Relaxed crystal structures

YV2O5 (P21/c), relaxed in r2SCAN+U:
{"group": "P2_1/c", "cell": {"a": 5.75, "b": 8.507, "c": 7.429, "beta": 90.34}, "sites": [["Y", "4e", 0.0024, 0.1712, 0.1429], ["V", "4e", 0.2446, 0.504, 0.9982], ["V", "4e", 0.4979, 0.1393, 0.8809], ["O", "4e", 0.0082, 0.5579, 0.8273], ["O", "4e", 0.2456, 0.2139, 0.4013], ["O", "4e", 0.2545, 0.7085, 0.1076], ["O", "4e", 0.2788, 0.5034, 0.4978], ["O", "4e", 0.4981, 0.0799, 0.6638]]}

Y2VO5 (P212121), relaxed in r2SCAN+U:
{"group": "P2_12_12_1", "cell": {"a": 3.552, "b": 7.454, "c": 15.396}, "sites": [["Y", "4a", 0.0008, 0.1095, 0.2592], ["Y", "4a", 0.0014, 0.1219, 0.9217], ["V", "4a", 0.0265, 0.1243, 0.5787], ["O", "4a", 0.0004, 0.8479, 0.8499], ["O", "4a", 0.0011, 0.3438, 0.1721], ["O", "4a", 0.0015, 0.4931, 0.824], ["O", "4a", 0.0016, 0.4002, 0.9887], ["O", "4a", 0.0032, 0.8397, 0.0443]]}

YVO3 (P63mc), relaxed in r2SCAN+U:
{"group": "P6_3mc", "cell": {"a": 3.519, "c": 11.906}, "sites": [["Y", "2a", 0, 0, 0], ["V", "2b", "1/3", "2/3", 0.2433], ["O", "2a", 0, 0, 0.2256], ["O", "2b", "1/3", "2/3", 0.0727], ["O", "2b", "1/3", "2/3", 0.4019]]}
